Relaxed point defects in Zn2GeSiP4 (I-4)

Each is one defect in a periodic cell, named by the atoms that it adds and removes. Nearby atoms may have rearranged, and its site needn't be the most stable one. Unless it was free, the lattice is the bulk crystal's, which may come from another functional.

Ge in place of one Zn atom (Ge7P24Si6Zn11), relaxed in r2SCAN:
48
Lattice="2.7064 -8.1193 -5.2975 2.7064 8.1193 -5.2975 8.1193 -2.7064 5.2975" pbc="T T T"
Zn 5.41 0.004 -10.585
Zn 5.408 -2.711 -7.919
P 6.827 -1.302 -6.657
P 4.013 -4.134 -6.621
P 4.025 1.281 -6.611
Ge 5.453 -5.432 -5.306
Zn 8.132 -2.698 -5.282
Zn 2.722 -2.65 -5.326
Ge 5.457 0.002 -5.295
Ge 5.374 5.407 -5.328
P 4.292 -6.954 -3.987
P 4.128 -1.379 -3.957
P 6.72 -4.028 -3.943
P 12.123 -4.02 -3.923
P 9.54 -1.356 -3.938
P 6.728 1.404 -3.942
P 4.103 4.028 -3.943
Ge 2.623 -5.456 -2.912
Si 5.503 -8.196 -2.673
Si 5.388 -2.734 -2.683
Si 10.819 -2.694 -2.659
Zn 2.697 0.013 -2.674
Si 5.417 2.715 -2.663
Zn 8.123 -5.414 -2.646
Zn 8.11 0.005 -2.635
Zn 8.103 5.425 -2.615
P 6.724 -6.828 -1.372
P 4.021 -4.046 -1.412
P 9.499 -3.977 -1.363
P 1.287 -1.377 -1.377
P 6.702 -1.43 -1.376
P 4.104 1.41 -1.38
P 9.485 1.443 -1.351
P 9.496 -9.388 -1.31
P 6.726 3.996 -1.335
Ge 8.112 -8.054 0.013
Zn 5.378 -5.416 -0.041
Ge 8.084 -2.701 -0.002
Zn 5.408 -0.008 -0.013
Zn 10.811 0.03 -0.005
Ge 8.102 2.707 0.025
P 9.267 -6.481 1.311
P 6.718 -4.034 1.338
P 4.054 -1.384 1.329
P 9.397 -1.305 1.339
P 6.806 1.307 1.362
Si 8.008 -5.304 2.635
Si 8.105 -0.005 2.655
